Relaxed surfaces of K3InP2 (Ibam)

Miller indices refer to the conventional cell with roughly a = 7.7 Å, b = 14.5 Å, c = 6.8 Å. A slab's termination, or an adsorbate's site, needn't be the most stable one. Unless it was free, the lattice is the bulk crystal's, which may come from another functional.

A (010) slab (2 In, 6 K and 4 P atoms), relaxed in RPBE:
12
Lattice="7.0026 0 0 0 7.9206 0 0 0 21.1201" pbc="T T F"
K 3.501 1.45 7.836
K 0 6.471 7.836
P 0 1.485 9.125
P 3.501 6.435 9.125
In 1.751 0 10.56
In 5.252 0 10.56
K 1.751 3.96 10.56
K 5.252 3.96 10.56
P 3.501 1.485 11.995
P 0 6.435 11.995
K 0 1.45 13.284
K 3.501 6.471 13.284

A (010) slab with CO added as an adsorbate (1 C, 2 In, 6 K, 1 O and 4 P atoms), relaxed in RPBE with the first 8 atoms held:
14
Lattice="7.0026 0 0 0 7.9206 0 0 0 21.1201" pbc="T T F"
K 3.501 1.45 6.586
K 0 6.471 6.586
P 0 1.485 7.875
P 3.501 6.435 7.875
In 1.751 0 9.31
In 5.252 0 9.31
K 1.751 3.96 9.31
K 5.252 3.96 9.31
P 3.502 1.506 10.731
P 0 6.44 10.726
K 7 1.423 12.08
K 3.497 6.489 12.108
C 3.479 1.065 13.795
O 3.476 2.11 14.297

A (010) slab with CO added as an adsorbate (1 C, 2 In, 6 K, 1 O and 4 P atoms), relaxed in RPBE with the first 8 atoms held:
14
Lattice="7.0026 0 0 0 7.9206 0 0 0 21.1201" pbc="T T F"
K 3.501 1.45 6.586
K 0 6.471 6.586
P 0 1.485 7.875
P 3.501 6.435 7.875
In 1.751 0 9.31
In 5.252 0 9.31
K 1.751 3.96 9.31
K 5.252 3.96 9.31
P 3.492 1.482 10.71
P 6.997 6.439 10.752
K 0.013 1.465 12.099
K 3.5 6.476 12.091
C 6.004 5.013 12.965
O 6.797 4.277 13.407
